Relaxed crystal structures

Zr3BeN (Cmcm), relaxed in r2SCAN:
{"group": "Cmcm", "cell": {"a": 3.322, "b": 11.243, "c": 8.656}, "sites": [["Zr", "4c", 0, 0.0607, 0.25], ["Zr", "8f", 0, 0.3703, 0.0565], ["Be", "4c", 0, 0.7403, 0.25], ["N", "4a", 0, 0, 0]]}

Sm3ZnO (Cmcm), relaxed in r2SCAN:
{"group": "Cmcm", "cell": {"a": 3.716, "b": 12.4, "c": 9.687}, "sites": [["Sm", "4c", 0, 0.0556, 0.25], ["Sm", "8f", 0, 0.3723, 0.053], ["Zn", "4c", 0, 0.7493, 0.25], ["O", "4a", 0, 0, 0]]}

Zr3CuC (Cmcm), relaxed in r2SCAN:
{"group": "Cmcm", "cell": {"a": 3.367, "b": 11.394, "c": 8.959}, "sites": [["Zr", "4c", 0, 0.0614, 0.25], ["Zr", "8f", 0, 0.3714, 0.0592], ["Cu", "4c", 0, 0.7506, 0.25], ["C", "4a", 0, 0, 0]]}
